Computed properties of Sr2ZnO2Br2 (C2/m)

Sr2ZnO2Br2 was derived from Sr2ZnO2I2 (C2/m; itself a constructed crystal) by replacing I by Br.

Our DFT code relaxed the cell in r2SCAN, with our DFT code's soft PAW datasets, plane waves to 500 eV, Gaussian smearing of 0.02 eV. That geometry also served for the hybrid HSE06 (our DFT code). A copy was also relaxed with PBEsol (our DFT code).

Computing times, on virtual CPUs of a shared AMD EPYC server
Method | k-points | One run
r2SCAN (our DFT code) | 7×7×4 | 68 s on 1 CPU
PBEsol (our DFT code) | 7×7×4 | 39 s on 1 CPU
r2SCAN+D3(BJ)-ATM (our DFT code) | 7×7×4 | 32 s on 1 CPU
DD-r2SCANH (VASP) | 4×4×2 | not given
HSE06 (our DFT code) | 4×4×2 | 46 s on 1 CPU
HSE06+BSE (VASP) | 6×6×3 | not given
One run is the wall time to compute the 7-atom cell from scratch, at fixed geometry with those k-points, plus any analysis of its bands, orbitals and charges, which differs between methods. One run of DD-r2SCANH (VASP) leaves out the run for its permittivity. The time of a method with +BSE in its name includes its semilocal bands and screening, but not the run whose gap it borrows.

The formation energy's elemental references include the Br2 molecule.

The crystal is monoclinic (C2/m). Its primitive cell in fractional coordinates:
a, b, c = 6.088, 6.088, 7.864 Å; α, β, γ = 120.09°, 120.09°, 38.52°
O 0.1744 0.1744 0.0634
O 0.8256 0.8256 0.9366
Zn 0 0 0
Sr 0.197 0.197 0.7684
Sr 0.803 0.803 0.2316
Br 0.4266 0.4266 0.6458
Br 0.5734 0.5734 0.3542

Sr has 5 Br at 3.26 to 3.43 and 3 O at 2.43 to 2.47 Å; Zn has 4 Br at 3.16 and 2 O at 1.79 Å.

Band gap (eV): r2SCAN gives 4.26, HSE06 gives 5.09, PBEsol gives 3.63
Formation energy (eV/atom): r2SCAN gives −2.446, PBEsol gives −2.253
Volume per atom (Å³): r2SCAN gives 21.97, PBEsol gives 21.29
Mean static permittivity: r2SCAN gives 10.8, PBEsol gives 11.7
Bulk modulus (GPa): PBEsol gives 44
Harmonic-mean electron mass (m_e): r2SCAN gives 0.377, PBEsol gives 0.347

In r2SCAN the gap is indirect; the valence edge is mainly O p. HLE16 in the program VASP disagrees on the harmonic-mean electron mass, giving 0.503 m_e. The hybrid DD-r2SCANH in the program VASP disagrees on the band gap, giving 6.47 eV. Excitons were added by the Bethe-Salpeter equation (HSE06+BSE, in VASP), on PBEsol bands moved rigidly to the gap of HSE06. The equation's k-mesh and limited bands can put its refractive index 5% off, or 10% near the absorption edge. HSE06's gap is often 1 to 3 eV too narrow in a wide-gap crystal, and about 1 eV in a thin film, which puts the excitons too low by as much, and an index up to 15% too high. In HSE06+BSE, the mean refractive index at 589 nm is 2.07.

At 0 K, r2SCAN finds no imaginary vibration at the zone centre.